Relaxed surfaces of IrSeGe (P21/c)

Miller indices refer to the conventional cell with roughly a = 6.1 Å, b = 6.1 Å, c = 6.2 Å, beta = 113.5°. A slab's termination, or an adsorbate's site, needn't be the most stable one. Unless it was free, the lattice is the bulk crystal's, which may come from another functional.

A (100) slab (8 Ge, 8 Ir and 8 Se atoms), relaxed in r2SCAN+rVV10 with the first 12 atoms held:
24
Lattice="6.1144 0 0 0 6.1886 0 0 0 23.8168" pbc="T T F"
Ge 5.275 2.798 9.877
Ge 3.897 5.893 9.877
Ir 3.077 1.945 10.634
Ir 6.095 5.04 10.634
Se 0.76 1.151 11.002
Se 2.297 4.245 11.002
Se 3.817 1.104 12.815
Se 5.354 4.198 12.815
Ir 0.02 0.309 13.182
Ir 3.037 3.404 13.182
Ge 0.84 2.551 13.94
Ge 2.218 5.645 13.94
Se 5.389 0.793 7.02
Se 3.783 3.887 7.02
Ir 6.061 3.068 7.734
Ir 3.111 6.163 7.734
Ge 2.212 2.248 8.108
Ge 0.846 5.343 8.108
Ge 5.269 0.006 15.709
Ge 3.903 3.1 15.709
Ir 0.054 2.28 16.083
Ir 3.004 5.375 16.083
Se 2.332 1.462 16.796
Se 0.726 4.556 16.796

A (001) slab (8 Ge, 8 Ir and 8 Se atoms), relaxed in r2SCAN+rVV10:
24
Lattice="6.1211 0 0 0 6.1144 0 0 0 24.4284" pbc="T T F"
Se 0.423 0.753 7.32
Ge 3.725 2.207 7.662
Ir 2.717 0.099 7.908
Se 1.987 3.903 8.127
Ir 5.828 3.018 8.27
Ge 4.946 5.292 8.474
Ge 2.54 0.845 10.152
Se 5.379 2.299 10.464
Ir 1.581 3.037 10.558
Ir 4.682 6.091 11.015
Se 0.891 5.341 11.138
Ge 3.7 3.897 11.52
Ge 1.436 2.217 12.908
Se 4.245 0.774 13.291
Ir 0.454 0.023 13.414
Ir 3.556 3.078 13.87
Se 5.878 3.815 13.965
Ge 2.597 5.27 14.276
Ge 0.191 0.823 15.955
Ir 5.43 3.096 16.159
Se 3.149 2.212 16.302
Ir 2.42 6.015 16.521
Ge 1.411 3.907 16.767
Se 4.713 5.361 17.109

A (010) slab (8 Ge, 8 Ir and 8 Se atoms), relaxed in r2SCAN+rVV10:
24
Lattice="6.1211 0 0 2.3686 5.7174 0 0 0 25.1708" pbc="T T F"
Ge 0.789 0.5 7.215
Se 5.792 3.936 7.184
Ir 5.121 1.79 8.128
Ir 3.509 4.024 8.127
Se 2.766 1.754 8.641
Ge 7.352 5.025 8.818
Ge 6.209 2.213 10.239
Se 4.009 4.648 10.322
Ir 6.359 4.563 11.047
Ir 2.18 1.189 11.077
Se 4.514 1.122 11.801
Ge 2.34 3.537 11.91
Ge 1.155 0.678 13.261
Se 5.698 3.981 13.37
Ir 5.175 1.704 14.123
Ir 3.364 4.047 14.094
Se 2.825 1.789 14.848
Ge 7.393 5.072 14.932
Ge 6.167 2.166 16.353
Se 3.95 4.613 16.53
Ir 2.324 1.165 17.044
Ir 6.306 4.649 17.042
Se 4.608 1.077 17.986
Ge 1.973 3.358 17.956

A (011) slab (12 Ge, 12 Ir and 12 Se atoms), relaxed in r2SCAN+rVV10:
36
Lattice="6.1211 0 0 2.3686 8.371 0 0 0 26.6702" pbc="T T F"
Ge 5.806 1.328 7.534
Se 3.046 2.701 7.547
Ir 6.85 3.284 8.341
Ge 4.702 4.27 8.437
Ir 2.254 7.61 8.488
Se 4.575 7.968 8.746
Se 7.599 5.465 9.336
Ir 2.82 1.728 10.019
Ir 3.869 5.881 9.985
Ge 4.885 0.448 10.259
Se 6.629 2.32 10.512
Ge 3.773 3.674 11.19
Ge 6.032 5.824 11.302
Se 3.311 7.175 12.001
Ge 2.625 0.729 12.282
Ir 5.909 3.614 12.507
Ir 7.094 7.746 12.477
Se 2.117 4.11 13.056
Se 5.388 1.478 13.614
Ir 1.596 1.975 14.163
Ir 2.78 6.213 14.193
Ge 4.88 4.859 14.388
Se 6.562 6.784 14.67
Ge 3.842 8.135 15.368
Ge 3.732 1.914 15.481
Se 6.997 3.268 16.158
Ge 2.62 5.14 16.411
Ir 4.684 3.861 16.652
Ir 6.004 8.078 16.685
Se 6.027 0.123 17.334
Se 5.299 5.991 17.924
Ge 2.803 1.318 18.234
Ir 7.62 6.349 18.183
Ir 0.655 2.304 18.329
Se 4.459 2.887 19.124
Ge 1.699 4.26 19.136
